Relaxed point defects in GaAlN2 (I-42d)

Each is one defect in a periodic cell, named by the atoms that it adds and removes. Nearby atoms may have rearranged, and its site needn't be the most stable one. Unless it was free, the lattice is the bulk crystal's, which may come from another functional.

One interstitial H atom (Al10Ga10HN20, net moment 1 μB), relaxed in r2SCAN with the lattice free:
41
Lattice="6.6606 -2.2199 -4.4436 2.2198 6.6597 -4.4442 2.2212 6.6598 4.445" pbc="T T T"
Al 6.655 4.44 -6.662
Ga 8.886 6.663 -6.659
N 9.998 7.858 -5.55
N 5.553 3.388 -5.548
N 7.737 5.499 -5.545
Ga 6.665 2.227 -4.437
Al 4.444 4.442 -4.438
Ga 6.653 6.668 -4.43
Al 8.884 8.887 -4.438
N 3.389 7.769 -3.365
N 5.502 1.113 -3.326
N 3.39 3.328 -3.33
N 7.832 3.338 -3.331
N 5.491 5.553 -3.323
N 7.833 7.772 -3.329
N 9.937 9.994 -3.326
Al 4.447 2.222 -2.217
Ga 2.214 4.431 -2.226
Ga 6.662 4.443 -2.219
Al 4.437 6.667 -2.211
Al 8.878 6.665 -2.206
Ga 6.672 8.884 -2.218
N 3.338 1.173 -1.106
N 1.107 3.281 -1.105
N 5.555 3.276 -1.107
N 3.33 5.568 -1.106
N 7.77 5.603 -1.104
H 3.333 7.738 -1.106
N 5.589 7.713 -1.107
N 5.559 12.152 -1.106
Al 2.225 2.229 -0.004
Ga 4.449 4.431 0.01
Al 2.227 6.67 0.001
Al 6.673 6.656 0.013
Ga 4.445 8.88 0.004
N 3.278 3.328 1.118
N 5.607 5.551 1.116
N 3.279 7.77 1.153
Al 2.228 4.45 2.222
Ga 4.451 6.659 2.238
Ga 2.221 6.655 4.439
